Relaxed surfaces of AgAlGeSe4 (I-4)

Miller indices refer to the conventional cell with roughly a = 5.8 Å, c = 10.3 Å. A slab's termination, or an adsorbate's site, needn't be the most stable one. Unless it was free, the lattice is the bulk crystal's, which may come from another functional.

A (101) slab (3 Ag, 3 Al, 3 Ge and 12 Se atoms), relaxed in r2SCAN+rVV10 with the first 9 atoms held:
21
Lattice="5.7891 0 0 -2.8945 5.9377 0 0 0 28.9402" pbc="T T F"
Ag 2.895 3.116 11.631
Se 1.291 1.118 12.255
Al 0 5.379 12.895
Se -1.376 3.591 13.733
Ge 0 1.705 14.158
Se 1.604 5.714 14.658
Se 1.376 2.333 15.987
Ag 2.895 0.294 16.686
Se -1.604 4.233 17.309
Se 1.534 3.988 7.421
Se 1.493 0.335 8.351
Al 2.59 2.363 8.721
Ge 0.014 4.581 9.128
Se -1.097 2.518 9.727
Se 1.391 5.196 10.947
Al -0.018 2.555 17.981
Se 4.401 0.753 18.749
Ge 2.957 4.861 19.298
Se 1.679 2.828 19.671
Ag -0.067 4.074 20.885
Se -1.999 5.478 21.341

A (100) slab (4 Ag, 4 Al, 4 Ge and 16 Se atoms), relaxed in r2SCAN+rVV10:
28
Lattice="5.7891 0 0 0 10.3688 0 0 0 26.2914" pbc="T T F"
Se 1.104 6.295 6.983
Se 4.428 9.093 7.46
Al 0.147 7.528 8.598
Ag 2.705 5.78 8.832
Ge 3.246 9.968 9.173
Se 4.221 1.538 10.019
Se 1.494 8.941 10.215
Se 1.377 3.79 10.302
Se 4.507 6.67 10.401
Ag 5.699 0.092 11.696
Al 2.869 2.617 11.742
Ge 0.016 5.156 11.668
Se 1.385 6.604 12.987
Se 4.519 3.743 13.09
Se 4.164 8.928 13.202
Se 1.51 1.42 13.304
Al 0.025 7.801 14.549
Ag 2.984 5.276 14.595
Ge 2.878 10.34 14.623
Se 4.177 1.485 15.89
Se 1.518 8.975 15.989
Se 1.401 3.756 16.077
Se 4.463 6.723 16.272
Ge 5.437 4.784 17.118
Ag 0.19 0.596 17.459
Al 2.747 2.343 17.693
Se 4.256 3.908 18.832
Se 1.791 1.111 19.309

A (121) slab (5 Ag, 5 Al, 5 Ge and 20 Se atoms), relaxed in r2SCAN+rVV10 with the first 12 atoms held:
35
Lattice="6.6057 0 0 1.0045 10.4715 0 0 0 26.5504" pbc="T T F"
Se 4.836 6.722 11.641
Ge 2.537 6.158 11.815
Se 2.976 0.371 12.224
Al 1.771 9.915 12.443
Se 2.499 3.95 12.687
Ag 6.606 3.2 13.071
Se 1.369 7.673 13.22
Se 6.368 0.808 14.153
Ge 4.069 0.243 14.327
Se 5.513 4.929 14.736
Al 3.303 4.001 14.955
Se 5.035 8.508 15.199
Se 5.235 0.923 7.101
Se 5.253 6.648 7.673
Se 1.961 1.9 8.133
Al 3.422 0.024 8.256
Se 3.609 8.25 8.332
Ge 6.434 1.412 9.063
Se 1.65 5.817 9.635
Al 5.852 5.586 9.777
Ag 2.967 3.411 9.96
Se 7.469 9.793 10.195
Se 5.537 3.197 10.443
Ag 4.832 9.129 10.486
Se 2.808 1.743 15.661
Ag 2.526 7.814 15.753
Se 2.276 5.355 16.594
Ge 6.568 4.712 16.916
Se 1.507 9.672 17.291
Al 5.996 8.589 17.459
Ag 4.488 1.531 17.669
Se 6.706 2.683 17.933
Se 5.688 6.401 18.319
Ge 2.836 8.284 18.775
Se 4.722 9.852 19.009

A (001) slab (6 Ag, 6 Al, 6 Ge and 24 Se atoms), relaxed in r2SCAN+rVV10 with the first 16 atoms held:
42
Lattice="5.7891 0 0 0 11.5782 0 0 0 29.9532" pbc="T T F"
Al 0 2.895 12.384
Al 0 8.684 12.384
Se 1.604 1.518 13.536
Se 4.185 4.271 13.536
Se 1.604 7.308 13.536
Se 4.185 10.06 13.536
Ag 0 0 14.977
Ge 2.895 2.895 14.977
Ag 0 5.789 14.977
Ge 2.895 8.684 14.977
Se 4.271 1.604 16.417
Se 1.518 4.185 16.417
Se 4.271 7.393 16.417
Se 1.518 9.974 16.417
Al 2.895 0 17.569
Al 2.895 5.789 17.569
Se 0.672 6.96 8.139
Ag 2.56 5.379 8.164
Se 4.363 11.169 8.254
Se 4.512 3.908 8.364
Se 1.415 1.739 8.632
Al 3.672 1.724 9.174
Ge 0.291 0.023 9.758
Ge 5.61 5.559 9.836
Ag 2.434 7.952 9.767
Se 1.511 10.095 11.105
Se 1.365 4.478 11.241
Se 4.326 7.032 11.264
Se 4.539 1.14 11.36
Se 1.402 1.459 18.718
Se 4.385 4.331 18.719
Se 1.086 7.058 18.672
Se 4.702 10.306 18.67
Ag 2.886 8.689 19.938
Ge 0.045 0.309 20.292
Ge 5.738 5.484 20.297
Al 5.786 8.684 20.276
Ag 2.885 2.9 20.469
Se 4.473 7.172 21.478
Se 1.306 10.202 21.481
Se 4.511 1.34 21.763
Se 1.271 4.457 21.771
